Relaxed structures: Pnma Ca3AsN(110) on I41/amd ScPO4(100)

1 cell of Ca3AsN(110) on 2 of ScPO4(100), with [001] along [010]; the film is strained by −0.2% and −2.1% in the plane and +0.8% along its normal. The learned potential PET-MAD placed the film on the substrate, for up to three pairs of terminations. DFT then relaxed up to 6 Å on each side of the interface, with the rest of the substrate held and the rest of the film rigid, and the same atoms of each slab alone.

The interface (18 As, 54 Ca, 18 N, 96 O, 24 P and 24 Sc atoms), relaxed in r2SCAN+rVV10:
234
Lattice="0 6.5622 0 -11.5947 0 0 0 0 60.48" pbc="T T F"
O -6.194 0 7.776
O -0.397 0 7.776
O -6.851 3.28 7.774
O -1.054 3.28 7.774
O -8.265 1.168 8.848
O -2.468 1.168 8.848
O -10.575 2.113 8.847
O -4.778 2.113 8.847
O -10.576 4.449 8.845
O -4.778 4.449 8.845
O -8.267 5.394 8.844
O -2.47 5.394 8.844
P -5.801 3.281 8.86
P -0.004 3.281 8.86
P -7.244 6.561 8.862
P -1.446 6.561 8.862
Sc -8.605 3.281 9.021
Sc -2.807 3.281 9.021
Sc -10.237 6.561 9.019
Sc -4.44 6.561 9.019
O -6.705 3.282 10.144
O -0.907 3.282 10.144
O -6.34 6.56 10.144
O -0.543 6.56 10.144
O -9.16 3.282 11.047
O -3.363 3.282 11.047
O -9.683 6.561 11.047
O -3.886 6.561 11.047
P -8.701 0 12.233
Sc -5.817 0.001 12.221
P -2.904 0 12.233
Sc -0.02 0.001 12.221
O -7.731 1.189 12.232
O -1.933 1.189 12.232
O -11.112 2.093 12.232
O -5.315 2.093 12.232
P -10.141 3.281 12.234
Sc -7.224 3.283 12.22
P -4.344 3.281 12.234
Sc -1.427 3.283 12.22
O -11.112 4.469 12.234
O -5.314 4.469 12.234
O -7.73 5.374 12.233
O -1.932 5.374 12.233
O -9.668 0 13.419
O -3.871 0 13.419
O -9.173 3.281 13.419
O -3.376 3.281 13.419
O -6.275 0 14.328
O -0.477 0 14.328
O -6.769 3.281 14.328
O -0.972 3.281 14.328
Sc -10.145 0 15.514
P -7.247 0 15.514
Sc -4.348 0 15.514
P -1.449 0 15.514
O -8.219 1.186 15.514
O -2.421 1.186 15.514
O -10.623 2.095 15.514
O -4.825 2.095 15.514
Sc -8.696 3.281 15.514
P -5.797 3.281 15.514
Sc -2.899 3.281 15.514
P 0 3.281 15.514
O -10.623 4.467 15.514
O -4.825 4.467 15.514
O -8.219 5.376 15.514
O -2.421 5.376 15.514
O -6.275 0 16.7
O -0.477 0 16.7
O -6.769 3.281 16.7
O -0.972 3.281 16.7
O -9.668 0 17.609
O -3.871 0 17.609
O -9.173 3.281 17.609
O -3.376 3.281 17.609
P -8.696 0 18.795
Sc -5.797 0 18.795
P -2.899 0 18.795
Sc 0 0 18.795
O -7.724 1.186 18.795
O -1.927 1.186 18.795
O -11.117 2.095 18.795
O -5.32 2.095 18.795
P -10.145 3.281 18.795
Sc -7.247 3.281 18.795
P -4.348 3.281 18.795
Sc -1.449 3.281 18.795
O -11.117 4.467 18.795
O -5.32 4.467 18.795
O -7.724 5.376 18.795
O -1.927 5.376 18.795
O -9.668 0 19.981
O -3.871 0 19.981
O -9.173 3.281 19.981
O -3.376 3.281 19.981
O -6.275 0 20.89
O -0.477 0 20.89
O -6.769 3.281 20.89
O -0.972 3.281 20.89
Sc -10.138 0.008 22.063
P -7.249 0.008 22.071
Sc -4.33 0.011 22.07
P -1.456 0.01 22.069
O -8.224 1.192 22.068
O -2.43 1.191 22.061
O -10.61 2.1 22.072
O -4.826 2.092 22.066
Sc -8.72 3.283 22.055
P -5.787 3.285 22.066
Sc -2.872 3.284 22.147
P -0.017 3.282 22.102
O -10.619 4.473 22.088
O -4.833 4.484 22.083
O -8.218 5.38 22.095
O -2.424 5.384 22.095
O -6.273 0.029 23.265
O -0.472 0.034 23.259
O -6.78 3.271 23.251
O -0.973 3.265 23.288
O -9.634 0.054 24.192
O -3.823 0.075 24.199
O -9.178 3.266 24.172
O -3.486 3.268 24.165
Sc -5.73 0.041 25.273
Sc -0.012 0.011 25.259
Sc -7.272 3.317 25.26
O -11.091 4.514 25.342
P -8.694 0.031 25.41
P -10.132 3.324 25.384
P -4.39 3.323 25.386
O -5.423 4.493 25.363
O -7.698 5.42 25.425
O -1.895 5.423 25.427
P -2.901 0.034 25.453
O -7.707 1.214 25.491
O -1.897 1.204 25.533
O -11.066 2.105 25.517
O -5.404 2.142 25.463
Sc -1.455 3.323 25.877
O -9.673 0 26.596
O -9.131 3.384 26.565
O -3.479 3.418 26.588
O -3.94 6.519 26.575
Ca -10.04 1.763 28.201
As -0.834 3.552 28.389
Ca -9.823 5.001 28.435
Ca -3.572 4.968 28.431
N -10.493 0.184 29.629
N -4.819 3.686 29.716
Ca -6.003 1.889 30.37
As -8.745 3.481 30.814
Ca -0.457 5.359 30.798
Ca -11.517 2.003 30.925
Ca -2.979 3.105 30.902
As -3.056 0.164 31.128
Ca -8.893 0.076 31.222
Ca -5.717 5.059 31.246
N -6.808 0.37 32.216
N -1.017 3.556 32.27
Ca -7.711 2.226 33.39
Ca -4.827 0.599 33.589
As -10.627 0.329 33.652
Ca -1.697 1.779 33.674
Ca -10.686 3.826 33.652
Ca -2.248 5.069 33.667
As -4.945 3.66 33.84
Ca -7.738 5.464 33.929
N -2.924 0.339 35.04
N -8.719 3.619 35.041
Ca -9.703 1.777 36.153
Ca -3.632 2.18 36.349
As -0.924 3.594 36.335
Ca -1 0.121 36.44
Ca -6.764 3.405 36.392
As -6.84 0.319 36.498
Ca -4.137 5.462 36.488
Ca -9.66 5.059 36.684
N -10.646 0.338 37.797
N -4.846 3.62 37.796
Ca -0.032 2.182 38.909
As -2.854 0.357 39.091
Ca -8.69 0.555 39.149
Ca -5.555 1.781 39.106
Ca -2.923 3.832 39.197
Ca -6.058 5.063 39.241
As -8.764 3.646 39.255
Ca -11.584 5.464 39.441
N -6.77 0.339 40.552
N -0.97 3.619 40.553
Ca -1.955 1.777 41.665
As -4.77 3.594 41.846
Ca -7.479 2.18 41.861
Ca -10.61 3.405 41.904
Ca -4.847 0.121 41.952
As -10.687 0.319 42.01
Ca -7.983 5.462 41.999
Ca -1.912 5.059 42.195
N -2.897 0.338 43.309
N -8.692 3.62 43.308
Ca -3.878 2.182 44.421
As -6.7 0.357 44.602
Ca -9.401 1.781 44.618
Ca -0.941 0.555 44.66
Ca -6.769 3.832 44.709
As -1.015 3.646 44.767
Ca -9.905 5.063 44.752
Ca -3.835 5.464 44.953
N -10.617 0.339 46.063
N -4.816 3.619 46.064
Ca -5.801 1.777 47.176
As -2.917 0.333 47.432
Ca -11.325 2.18 47.373
Ca -2.891 3.414 47.42
As -8.617 3.594 47.358
Ca -0.286 5.464 47.462
Ca -8.727 0.108 47.583
Ca -5.859 5.011 47.694
N -0.95 3.664 48.754
N -6.717 0.279 48.908
Ca -7.662 2.261 49.908
Ca -4.616 0.457 49.966
Ca -1.494 1.759 50.022
As -4.826 3.501 50.032
As -10.428 0.475 50.186
Ca -10.598 4.014 50.157
Ca -2.26 4.94 50.302
Ca -7.639 5.461 50.745
N -8.68 3.629 51.358
N -2.777 0.437 51.494
Ca -3.544 2.297 52.494
Ca -9.751 2.472 52.733
As -0.904 3.457 52.651
Ca -0.963 6.535 52.703

The strained slab of Pnma Ca3AsN(110) alone (18 As, 54 Ca and 18 N atoms), relaxed in r2SCAN+rVV10:
90
Lattice="0 6.5622 0 -11.5947 0 0 0 0 38.4" pbc="T T F"
Ca -0.942 0.766 7.048
Ca -3.712 4.904 7.042
As -0.996 3.848 7.061
Ca -9.964 4.986 7.249
N -10.709 0.296 8.241
N -4.803 3.712 8.379
Ca -5.865 1.871 9.001
Ca -11.212 2.37 9.438
As -3.054 0.285 9.534
Ca -2.877 3.288 9.568
As -8.651 3.817 9.688
Ca -0.396 5.554 9.739
Ca -8.866 0.284 9.777
Ca -5.792 5.06 9.882
N -6.757 0.482 10.805
N -0.955 3.646 10.966
Ca -7.636 2.312 12.052
Ca -4.757 0.676 12.181
As -10.549 0.435 12.276
Ca -1.581 1.811 12.261
Ca -10.603 3.912 12.336
Ca -2.209 5.057 12.432
As -4.887 3.753 12.472
Ca -7.686 5.554 12.557
N -2.872 0.429 13.668
N -8.667 3.709 13.669
Ca -9.652 1.867 14.781
Ca -3.58 2.269 14.977
Ca -6.712 3.495 15.02
As -0.872 3.684 14.963
Ca -0.949 0.211 15.068
As -6.788 0.409 15.126
Ca -4.085 5.552 15.116
Ca -9.608 5.149 15.312
N -10.594 0.428 16.425
N -4.794 3.71 16.424
Ca -11.575 2.272 17.537
As -2.802 0.447 17.719
Ca -5.503 1.87 17.734
Ca -8.638 0.645 17.777
Ca -2.871 3.921 17.825
As -8.712 3.736 17.883
Ca -6.007 5.153 17.869
Ca -11.532 5.554 18.069
N -6.718 0.429 19.18
N -0.918 3.709 19.181
Ca -1.903 1.867 20.293
Ca -7.427 2.269 20.489
Ca -10.558 3.495 20.532
As -4.718 3.684 20.474
Ca -4.795 0.211 20.58
As -10.635 0.409 20.638
Ca -7.931 5.552 20.627
Ca -1.86 5.149 20.823
N -2.845 0.428 21.937
N -8.64 3.71 21.936
Ca -3.826 2.272 23.049
As -6.648 0.447 23.23
Ca -9.35 1.87 23.246
Ca -0.889 0.645 23.288
Ca -6.717 3.921 23.337
As -0.964 3.736 23.395
Ca -9.853 5.153 23.381
Ca -3.784 5.554 23.581
N -10.565 0.429 24.691
N -4.764 3.709 24.692
Ca -5.749 1.867 25.805
Ca -11.273 2.269 26
Ca -2.839 3.504 26.048
As -8.565 3.684 25.986
As -2.865 0.422 26.06
Ca -0.234 5.554 26.09
Ca -8.675 0.198 26.211
Ca -5.807 5.1 26.322
N -0.898 3.754 27.381
N -6.665 0.369 27.536
Ca -7.61 2.351 28.536
Ca -4.564 0.547 28.594
Ca -1.442 1.849 28.65
As -4.775 3.59 28.66
As -10.376 0.565 28.814
Ca -10.547 4.104 28.785
Ca -2.208 5.03 28.93
Ca -7.587 5.551 29.373
N -8.628 3.719 29.986
N -2.725 0.527 30.122
Ca -3.492 2.387 31.122
Ca -0.911 0.063 31.331
As -0.852 3.547 31.279
Ca -9.699 2.562 31.361

The interface (18 As, 54 Ca, 18 N, 96 O, 24 P and 24 Sc atoms), relaxed in r2SCAN+rVV10:
234
Lattice="0 6.5622 0 -11.5947 0 0 0 0 60.48" pbc="T T F"
O -6.194 0 7.616
O -0.397 0 7.616
O -6.851 3.28 7.615
O -1.054 3.28 7.615
O -8.265 1.168 8.689
O -2.468 1.168 8.689
O -10.575 2.113 8.687
O -4.778 2.113 8.687
P -5.801 3.281 8.701
P -0.004 3.281 8.701
O -10.576 4.449 8.685
O -4.778 4.449 8.685
O -8.267 5.394 8.684
O -2.47 5.394 8.684
P -7.244 6.561 8.702
P -1.446 6.561 8.702
Sc -8.605 3.281 8.862
Sc -2.807 3.281 8.862
Sc -10.237 6.561 8.859
Sc -4.44 6.561 8.859
O -6.705 3.282 9.984
O -0.907 3.282 9.984
O -6.34 6.56 9.984
O -0.543 6.56 9.984
O -9.16 3.282 10.888
O -3.363 3.282 10.888
O -9.683 6.561 10.887
O -3.886 6.561 10.887
P -8.701 0 12.073
Sc -5.817 0.001 12.061
P -2.904 0 12.073
Sc -0.02 0.001 12.061
O -7.731 1.189 12.072
O -1.933 1.189 12.072
O -11.112 2.093 12.072
O -5.315 2.093 12.072
P -10.141 3.281 12.074
Sc -7.224 3.283 12.061
P -4.344 3.281 12.074
Sc -1.427 3.283 12.061
O -11.112 4.469 12.075
O -5.314 4.469 12.075
O -7.73 5.374 12.074
O -1.932 5.374 12.074
O -9.668 0 13.26
O -3.871 0 13.26
O -9.173 3.281 13.26
O -3.376 3.281 13.26
O -6.275 0 14.169
O -0.477 0 14.169
O -6.769 3.281 14.169
O -0.972 3.281 14.169
Sc -10.145 0 15.355
P -7.247 0 15.355
Sc -4.348 0 15.355
P -1.449 0 15.355
O -8.219 1.186 15.355
O -2.421 1.186 15.355
O -10.623 2.095 15.355
O -4.825 2.095 15.355
Sc -8.696 3.281 15.355
P -5.797 3.281 15.355
Sc -2.899 3.281 15.355
P 0 3.281 15.355
O -10.623 4.467 15.355
O -4.825 4.467 15.355
O -8.219 5.376 15.355
O -2.421 5.376 15.355
O -6.275 0 16.541
O -0.477 0 16.541
O -6.769 3.281 16.541
O -0.972 3.281 16.541
O -9.668 0 17.45
O -3.871 0 17.45
O -9.173 3.281 17.45
O -3.376 3.281 17.45
P -8.696 0 18.636
Sc -5.797 0 18.636
P -2.899 0 18.636
Sc 0 0 18.636
O -7.724 1.186 18.636
O -1.927 1.186 18.636
O -11.117 2.095 18.636
O -5.32 2.095 18.636
P -10.145 3.281 18.636
Sc -7.247 3.281 18.636
P -4.348 3.281 18.636
Sc -1.449 3.281 18.636
O -11.117 4.467 18.636
O -5.32 4.467 18.636
O -7.724 5.376 18.636
O -1.927 5.376 18.636
O -9.668 0 19.822
O -3.871 0 19.822
O -9.173 3.281 19.822
O -3.376 3.281 19.822
O -6.275 0 20.731
O -0.477 0 20.731
O -6.769 3.281 20.731
O -0.972 3.281 20.731
Sc -10.119 0.003 21.909
P -7.244 0.006 21.92
Sc -4.341 0.002 21.918
O -8.228 1.184 21.91
O -2.419 1.185 21.928
O -10.634 2.081 21.906
O -4.815 2.095 21.908
P -11.588 3.28 21.908
P -5.814 3.278 21.944
Sc -2.923 3.279 21.897
O -10.625 4.475 21.916
O -4.826 4.47 21.926
O -8.219 5.383 21.941
O -2.425 5.372 21.92
P -1.453 6.557 21.908
Sc -8.665 3.28 21.961
O -6.269 0.033 23.115
O -6.775 3.261 23.126
O -0.988 3.283 23.09
O -0.466 6.546 23.098
O -9.288 3.233 23.963
O -3.402 3.258 23.992
O -3.82 6.561 24.037
O -9.612 0.064 24.079
Sc -1.526 3.275 25.108
Sc -5.723 6.529 25.136
Sc -11.571 6.553 25.089
O -11.232 2.073 25.211
P -10.218 3.243 25.159
P -4.339 3.283 25.228
O -11.225 4.436 25.216
O -5.281 4.488 25.235
O -7.703 5.34 25.23
P -2.907 0.015 25.293
O -1.869 1.165 25.283
O -5.332 2.101 25.306
O -1.911 5.391 25.325
P -8.698 6.507 25.325
O -7.678 1.099 25.544
Sc -7.267 3.283 25.674
O -3.897 0.107 26.437
O -9.32 3.249 26.371
O -3.316 3.24 26.369
O -9.714 6.414 26.476
Ca -4.319 2.01 28.186
As -6.921 3.513 28.24
Ca -9.784 4.575 28.184
Ca -7.452 0.596 28.4
N -5.409 0.38 29.362
N -10.943 3.362 29.543
Ca -0.352 1.482 30.18
Ca -6.322 5.086 30.616
Ca -3.417 6.355 30.736
Ca -9.079 3.044 30.828
As -3.253 3.343 30.781
As -9.132 6.514 30.801
Ca -5.854 1.885 30.987
Ca -0.423 4.662 31.016
N -1.365 0.092 31.925
N -7.131 3.397 32.152
Ca -2.287 1.935 33.164
Ca -10.954 0.315 33.339
As -5.13 0.116 33.419
Ca -7.827 1.61 33.52
Ca -5.199 3.668 33.532
Ca -8.324 4.893 33.477
As -11.021 3.407 33.607
Ca -2.273 5.233 33.717
N -9.054 0.109 34.827
N -3.254 3.388 34.828
Ca -4.239 1.546 35.94
Ca -9.762 1.949 36.136
As -7.054 3.363 36.122
Ca -1.299 3.174 36.179
Ca -7.13 6.452 36.228
As -1.376 0.089 36.285
Ca -10.267 5.232 36.275
Ca -4.196 4.829 36.471
N -5.181 0.107 37.584
N -10.976 3.389 37.584
Ca -6.162 1.951 38.696
As -8.984 0.127 38.878
Ca -3.225 0.324 38.936
Ca -0.09 1.55 38.893
As -3.299 3.415 39.042
Ca -9.053 3.601 38.984
Ca -0.594 4.833 39.028
Ca -6.119 5.233 39.228
N -1.306 0.109 40.339
N -7.1 3.388 40.34
Ca -8.085 1.546 41.452
Ca -2.014 1.949 41.648
As -10.9 3.363 41.634
Ca -5.146 3.174 41.691
Ca -10.977 6.452 41.739
As -5.222 0.089 41.797
Ca -2.518 5.232 41.787
Ca -8.042 4.829 41.983
N -9.027 0.107 43.096
N -3.227 3.389 43.095
Ca -10.008 1.951 44.208
As -1.235 0.127 44.389
Ca -7.071 0.324 44.447
Ca -3.937 1.55 44.405
Ca -1.304 3.601 44.496
Ca -4.44 4.833 44.54
As -7.145 3.415 44.554
Ca -9.965 5.233 44.74
N -5.152 0.109 45.851
N -10.946 3.388 45.852
Ca -0.336 1.546 46.964
As -3.152 3.363 47.145
As -9.104 0.095 47.226
Ca -5.86 1.949 47.16
Ca -9.006 3.153 47.166
Ca -6.331 5.194 47.181
Ca -3.277 6.538 47.391
Ca -0.351 4.853 47.542
N -7.057 3.375 48.485
N -1.312 0.158 48.815
Ca -8.084 5.054 49.672
As -5.307 0.175 49.767
Ca -1.967 2.335 49.772
As -10.728 3.34 49.78
Ca -5.139 3.496 49.929
Ca -10.818 0.271 49.993
Ca -7.978 1.791 49.996
Ca -2.625 5.621 50.536
N -3.175 3.58 51.197
N -8.952 6.348 51.375
Ca -9.66 4.434 52.313
Ca -6.987 6.548 52.401
As -6.957 3.335 52.462
Ca -4.162 2.974 52.946

The strained slab of Pnma Ca3AsN(110) alone (18 As, 54 Ca and 18 N atoms), relaxed in r2SCAN+rVV10:
90
Lattice="0 6.5622 0 -11.5947 0 0 0 0 38.4" pbc="T T F"
Ca -10.01 3.844 6.588
As -7.226 3.435 7.012
Ca -7.218 0.269 7.129
Ca -4.526 2.354 7.243
N -5.237 0.433 8.17
N -10.998 3.248 8.335
Ca -11.554 1.213 9.061
Ca -6.159 4.966 9.476
Ca -9.036 3.342 9.617
Ca -3.37 6.542 9.589
As -3.434 3.437 9.745
As -8.874 0.071 9.751
Ca -0.609 4.472 9.802
Ca -6.128 1.69 9.883
N -1.272 0.066 10.724
N -7.109 3.432 11.002
Ca -2.215 1.948 12.027
Ca -10.9 0.228 12.185
As -5.122 0.128 12.304
Ca -8.182 4.982 12.342
Ca -7.918 1.717 12.398
As -10.99 3.429 12.434
Ca -5.155 3.619 12.358
Ca -2.253 5.251 12.576
N -9.034 0.127 13.686
N -3.234 3.406 13.688
Ca -4.219 1.564 14.8
Ca -9.743 1.967 14.996
Ca -1.28 3.192 15.039
As -7.035 3.381 14.981
As -1.356 0.107 15.145
Ca -10.247 5.25 15.134
Ca -7.111 6.471 15.087
Ca -4.176 4.847 15.33
N -5.162 0.126 16.443
N -10.956 3.408 16.443
Ca -6.142 1.97 17.555
As -8.964 0.145 17.737
Ca -3.205 0.343 17.795
Ca -0.071 1.568 17.753
Ca -9.033 3.619 17.844
As -3.28 3.433 17.901
Ca -0.574 4.851 17.887
Ca -6.1 5.251 18.088
N -1.286 0.127 19.198
N -7.081 3.406 19.199
Ca -8.065 1.564 20.311
Ca -1.994 1.967 20.507
As -10.881 3.381 20.493
Ca -5.126 3.192 20.55
Ca -2.499 5.25 20.646
Ca -10.957 6.471 20.598
As -5.202 0.107 20.656
Ca -8.022 4.847 20.842
N -9.008 0.126 21.955
N -3.208 3.408 21.954
Ca -9.989 1.97 23.067
As -1.216 0.145 23.249
Ca -7.052 0.343 23.307
Ca -3.917 1.568 23.264
As -7.126 3.433 23.413
Ca -1.285 3.619 23.355
Ca -4.42 4.851 23.399
Ca -9.946 5.251 23.599
N -5.132 0.127 24.71
N -10.927 3.406 24.711
Ca -0.317 1.564 25.823
Ca -5.84 1.967 26.019
Ca -8.987 3.171 26.025
As -3.132 3.381 26.005
Ca -6.312 5.212 26.04
As -9.084 0.113 26.085
Ca -3.258 6.557 26.25
Ca -0.331 4.871 26.401
N -7.038 3.393 27.345
N -1.292 0.176 27.674
Ca -8.065 5.073 28.531
As -5.288 0.194 28.627
Ca -1.947 2.354 28.631
As -10.709 3.358 28.639
Ca -5.119 3.514 28.788
Ca -10.798 0.289 28.852
Ca -7.959 1.81 28.855
Ca -2.606 5.639 29.395
N -3.155 3.598 30.056
N -8.932 6.367 30.234
Ca -9.641 4.452 31.172
Ca -6.967 0.004 31.26
As -6.938 3.353 31.321
Ca -4.142 2.993 31.805
